Relaxed crystal structures

K2MgCd7 (I4/mmm), relaxed in r2SCAN:
{"group": "I4/mmm", "cell": {"a": 4.818, "c": 24.426}, "sites": [["K", "4e", 0, 0, 0.3044], ["Mg", "2a", 0, 0, 0], ["Cd", "2b", 0, 0, 0.5], ["Cd", "4e", 0, 0, 0.1445], ["Cd", "8g", 0, 0.5, 0.0768]]}

Mg2PtCd2 (Pn-3m), relaxed in r2SCAN:
{"group": "Pn-3m", "origin": 2, "cell": {"a": 6.179}, "sites": [["Pt", "2a", 0.25, 0.25, 0.25], ["Mg", "4b", 0, 0, 0], ["Cd", "4c", 0.5, 0.5, 0.5]]}

MgCdSn (F-43m), relaxed in r2SCAN:
{"group": "F-43m", "cell": {"a": 6.787}, "sites": [["Sn", "4a", 0, 0, 0], ["Mg", "4c", 0.25, 0.25, 0.25], ["Cd", "4d", 0.75, 0.75, 0.75]]}

CsMgCd (I-42m), relaxed in r2SCAN:
{"group": "I-42m", "cell": {"a": 10.209, "c": 9.626}, "sites": [["Cs", "8g", 0.3041, 0, 0.5], ["Mg", "8i", 0.118, 0.118, 0.1294], ["Cd", "8i", 0.1637, 0.1637, 0.8274]]}

CsMgCd (P-43m), relaxed in r2SCAN:
{"group": "P-43m", "cell": {"a": 8.319}, "sites": [["Cs", "3c", 0, 0.5, 0.5], ["Cs", "1b", 0.5, 0.5, 0.5], ["Mg", "4e", 0.1409, 0.1409, 0.1409], ["Cd", "4e", 0.7945, 0.7945, 0.7945]]}

CsCd2 (I4/mmm), relaxed in r2SCAN:
{"group": "I4/mmm", "cell": {"a": 10.063, "c": 9.464}, "sites": [["Cs", "8i", 0.3032, 0, 0], ["Cd", "16m", 0.1451, 0.1451, 0.3443]]}

MgPtCd4 (F-43m), relaxed in r2SCAN:
{"group": "F-43m", "cell": {"a": 7.778}, "sites": [["Mg", "4a", 0, 0, 0], ["Pt", "4c", 0.25, 0.25, 0.25], ["Cd", "16e", 0.6246, 0.6246, 0.6246]]}

MgCdSn (P63mc), relaxed in r2SCAN:
{"group": "P6_3mc", "cell": {"a": 4.674, "c": 7.815}, "sites": [["Mg", "2a", 0, 0, 0.45], ["Sn", "2b", "1/3", "2/3", 0.274], ["Cd", "2b", "1/3", "2/3", 0.647]]}

MgCdSn (F-43m), relaxed in r2SCANh:
{"group": "F-43m", "cell": {"a": 6.766}, "sites": [["Sn", "4a", 0, 0, 0], ["Mg", "4c", 0.25, 0.25, 0.25], ["Cd", "4d", 0.75, 0.75, 0.75]]}

MgCd (Pmma), relaxed in r2SCANh:
{"group": "Pmma", "cell": {"a": 4.974, "b": 3.252, "c": 5.172}, "sites": [["Cd", "2f", 0.25, 0.5, 0.8188], ["Mg", "2e", 0.25, 0, 0.3145]]}
